Relaxed structures: Cmcm ScGe(010) on F-43m ScPtSb(110)

6 cells of ScGe(010) on 3 of ScPtSb(110), with [100] along [1-1-2]; the film is strained by −2.6% and −3.2% in the plane and +1.2% along its normal. The learned potential PET-MAD placed the film on the substrate, for up to three pairs of terminations. DFT then relaxed up to 6 Å on each side of the interface, with the rest of the substrate held and the rest of the film rigid, and the same atoms of each slab alone.

The interface (36 Ge, 30 Pt, 30 Sb and 66 Sc atoms), relaxed in r2SCAN+rVV10:
162
Lattice="4.482 6.3384 0 -8.9639 6.3384 0 0 0 50.4" pbc="T T F"
Sb -6.72 6.236 7.365
Sb -2.238 6.236 7.365
Sb 2.244 6.236 7.365
Sc -2.238 3.084 7.644
Sc -6.72 9.422 7.644
Sc -2.238 9.422 7.644
Pt 0.001 1.497 7.727
Pt -4.481 7.836 7.727
Pt 0.001 7.836 7.727
Sb -4.482 3.183 9.796
Sb 0 3.183 9.796
Pt -2.244 4.739 9.793
Pt 2.238 4.739 9.793
Sc -4.481 6.318 9.777
Sc 0.001 6.318 9.777
Sb -4.482 9.521 9.796
Pt -2.244 11.078 9.793
Sc -4.481 12.657 9.777
Pt 0 1.585 12.029
Sc -2.241 3.169 12.029
Sc 2.241 3.169 12.029
Sb -6.723 6.338 12.029
Sb -2.241 6.338 12.029
Sb 2.241 6.338 12.029
Pt -4.482 7.923 12.029
Pt 0 7.923 12.029
Sc -2.241 9.508 12.029
Sc 0 0 14.27
Sb -4.482 3.169 14.27
Sb 0 3.169 14.27
Pt -6.723 4.754 14.27
Pt -2.241 4.754 14.27
Pt 2.241 4.754 14.27
Sc -4.482 6.338 14.27
Sc 0 6.338 14.27
Sb -4.482 9.508 14.27
Pt 0 1.585 16.511
Sc -2.241 3.169 16.511
Sc 2.241 3.169 16.511
Sb -6.723 6.338 16.511
Sb -2.241 6.338 16.511
Sb 2.241 6.338 16.511
Pt -4.482 7.923 16.511
Pt 0 7.923 16.511
Sc -2.241 9.508 16.511
Sc 0 0 18.752
Sb -4.482 3.169 18.752
Sb 0 3.169 18.752
Pt -6.723 4.754 18.752
Pt -2.241 4.754 18.752
Pt 2.241 4.754 18.752
Sc -4.482 6.338 18.752
Sc 0 6.338 18.752
Sb -4.482 9.508 18.752
Pt 0 1.585 20.992
Sc -2.241 3.169 20.992
Sc 2.241 3.169 20.992
Sb -6.723 6.338 20.992
Sb -2.241 6.338 20.992
Sb 2.241 6.338 20.992
Pt -4.482 7.923 20.992
Pt 0 7.923 20.992
Sc -2.241 9.508 20.992
Sb 0.004 3.162 23.222
Pt 2.242 4.738 23.247
Sc -4.476 6.31 23.221
Sc -0.005 6.311 23.222
Sb -4.491 9.486 23.227
Sb 0.007 9.496 23.218
Pt -2.243 11.074 23.21
Sc -4.48 12.653 23.217
Pt -2.238 4.749 23.258
Pt 0.006 1.55 25.397
Sb -6.708 6.325 25.438
Pt -4.476 7.867 25.413
Pt 0.004 7.868 25.391
Sc -2.251 9.489 25.424
Sc -2.21 3.183 25.489
Sc 2.225 3.165 25.532
Sb 2.226 6.311 25.485
Sb -2.235 6.317 25.57
Sb -4.454 3.268 27.478
Sb -4.411 9.461 27.606
Sc -4.492 12.6 27.586
Sb -0.11 3.057 27.712
Pt -6.71 4.858 27.701
Pt 2.209 4.798 27.803
Sc -4.573 6.387 27.816
Sc 0.077 6.553 27.8
Pt -2.191 5 28.021
Sc -1.46 1.599 30.102
Sc -4.549 3.638 30.23
Sc 0.72 4.568 30.22
Sc -7.357 5.637 30.243
Sc -2.245 6.787 30.235
Ge 3.362 5.239 30.347
Sc -5.234 8.933 30.281
Ge 0.378 7.294 30.64
Ge -1.87 4.16 30.668
Ge 1.163 1.945 30.785
Ge -4.834 6.295 30.779
Ge -2.595 9.376 30.844
Ge 1.929 6.218 32.393
Ge -3.316 5.181 32.529
Ge -1.088 8.316 32.549
Ge -4.093 10.474 32.543
Ge -0.339 3.039 32.558
Ge -6.32 7.29 32.576
Sc 0.027 0.418 33.038
Sc -2.958 2.507 32.992
Sc 2.267 3.601 33.017
Sc -0.68 5.686 33.012
Sc -5.942 4.628 33.062
Sc -3.704 7.83 33.082
Sc -0.313 3.036 35.296
Sc -3.301 5.149 35.296
Sc 1.928 6.205 35.296
Sc -6.289 7.262 35.296
Sc -1.06 8.318 35.296
Sc -4.048 10.431 35.296
Ge 0.06 0.395 35.803
Ge -2.928 2.508 35.803
Ge 2.301 3.564 35.803
Ge -5.916 4.621 35.803
Ge -0.687 5.677 35.803
Ge -3.675 7.79 35.803
Ge -1.435 1.452 37.616
Ge -4.423 3.565 37.616
Ge 0.806 4.621 37.616
Ge -7.411 5.678 37.616
Ge -2.182 6.734 37.616
Ge -5.17 8.847 37.616
Sc 1.179 1.98 38.121
Sc -1.809 4.093 38.121
Sc 3.42 5.149 38.121
Sc -4.797 6.206 38.121
Sc 0.432 7.262 38.121
Sc -2.556 9.375 38.121
Sc -1.433 1.453 40.376
Sc -4.421 3.565 40.376
Sc 0.807 4.622 40.376
Sc -7.409 5.678 40.376
Sc -2.181 6.735 40.376
Sc -5.168 8.848 40.376
Ge 1.18 1.981 40.871
Ge -1.808 4.094 40.871
Ge 3.421 5.15 40.871
Ge -4.796 6.206 40.871
Ge 0.433 7.263 40.871
Ge -2.555 9.376 40.871
Ge -0.311 3.04 42.767
Ge -3.299 5.153 42.767
Ge 1.93 6.21 42.767
Ge -6.287 7.266 42.767
Ge -1.058 8.322 42.767
Ge -4.046 10.435 42.767
Sc 0.062 0.4 43.059
Sc -2.926 2.512 43.059
Sc 2.303 3.569 43.059
Sc -5.914 4.625 43.059
Sc -0.685 5.681 43.059
Sc -3.673 7.794 43.059

The strained slab of Cmcm ScGe(010) alone (36 Ge and 36 Sc atoms), relaxed in r2SCAN+rVV10:
72
Lattice="4.482 6.3384 0 -8.9639 6.3384 0 0 0 25.92" pbc="T T F"
Sc -1.423 1.394 6.611
Sc -4.411 3.507 6.611
Sc 0.818 4.564 6.611
Sc -7.399 5.62 6.611
Sc -2.17 6.677 6.611
Sc -5.158 8.789 6.611
Ge 1.192 1.923 6.875
Ge -1.796 4.036 6.875
Ge 3.433 5.092 6.875
Ge -4.784 6.148 6.875
Ge 0.445 7.205 6.875
Ge -2.543 9.318 6.875
Ge -0.303 2.978 8.793
Ge -3.291 5.091 8.793
Ge 1.938 6.147 8.793
Ge -6.279 7.204 8.793
Ge -1.05 8.26 8.793
Ge -4.038 10.373 8.793
Sc 0.07 0.337 9.283
Sc -2.918 2.45 9.283
Sc 2.311 3.506 9.283
Sc -5.906 4.563 9.283
Sc -0.677 5.619 9.283
Sc -3.665 7.732 9.283
Sc -0.304 2.977 11.547
Sc -3.292 5.09 11.547
Sc 1.937 6.147 11.547
Sc -6.28 7.203 11.547
Sc -1.051 8.259 11.547
Sc -4.039 10.372 11.547
Ge 0.069 0.336 12.054
Ge -2.919 2.449 12.054
Ge 2.31 3.506 12.054
Ge -5.907 4.562 12.054
Ge -0.678 5.618 12.054
Ge -3.666 7.731 12.054
Ge -1.426 1.393 13.868
Ge -4.414 3.506 13.868
Ge 0.815 4.562 13.868
Ge -7.402 5.619 13.868
Ge -2.173 6.675 13.868
Ge -5.161 8.788 13.868
Sc 1.188 1.921 14.372
Sc -1.8 4.034 14.372
Sc 3.429 5.09 14.372
Sc -4.788 6.147 14.372
Sc 0.441 7.203 14.372
Sc -2.547 9.316 14.372
Sc -1.425 1.394 16.627
Sc -4.412 3.507 16.627
Sc 0.816 4.563 16.627
Sc -7.4 5.619 16.627
Sc -2.172 6.676 16.627
Sc -5.159 8.789 16.627
Ge 1.189 1.922 17.122
Ge -1.799 4.035 17.122
Ge 3.43 5.091 17.122
Ge -4.787 6.147 17.122
Ge 0.442 7.204 17.122
Ge -2.546 9.317 17.122
Ge -0.302 2.982 19.018
Ge -3.29 5.094 19.018
Ge 1.939 6.151 19.018
Ge -6.278 7.207 19.018
Ge -1.049 8.263 19.018
Ge -4.037 10.376 19.018
Sc 0.071 0.341 19.311
Sc -2.917 2.453 19.311
Sc 2.312 3.51 19.311
Sc -5.905 4.566 19.311
Sc -0.676 5.623 19.311
Sc -3.664 7.735 19.311
